Relaxed surfaces of La3Ni8P8 (P4/mmm)

Miller indices refer to the conventional cell with roughly a = 3.9 Å, c = 19.1 Å. A slab's termination, or an adsorbate's site, needn't be the most stable one. Unless it was free, the lattice is the bulk crystal's, which may come from another functional.

A (001) slab (La3Ni8P8), relaxed in r2SCAN:
19
Lattice="3.8419 0 0 0 3.8419 0 0 0 34.1493" pbc="T T F"
P 1.921 1.921 7.811
Ni 1.921 0 8.878
Ni 0 1.921 8.878
P 0 0 10.016
La 1.921 1.921 11.663
P 0 0 13.212
Ni 1.921 0 14.354
Ni 0 1.921 14.354
P 1.921 1.921 15.49
La 0 0 17.075
P 1.921 1.921 18.659
Ni 1.921 0 19.796
Ni 0 1.921 19.796
P 0 0 20.937
La 1.921 1.921 22.487
P 0 0 24.133
Ni 1.921 0 25.271
Ni 0 1.921 25.271
P 1.921 1.921 26.339
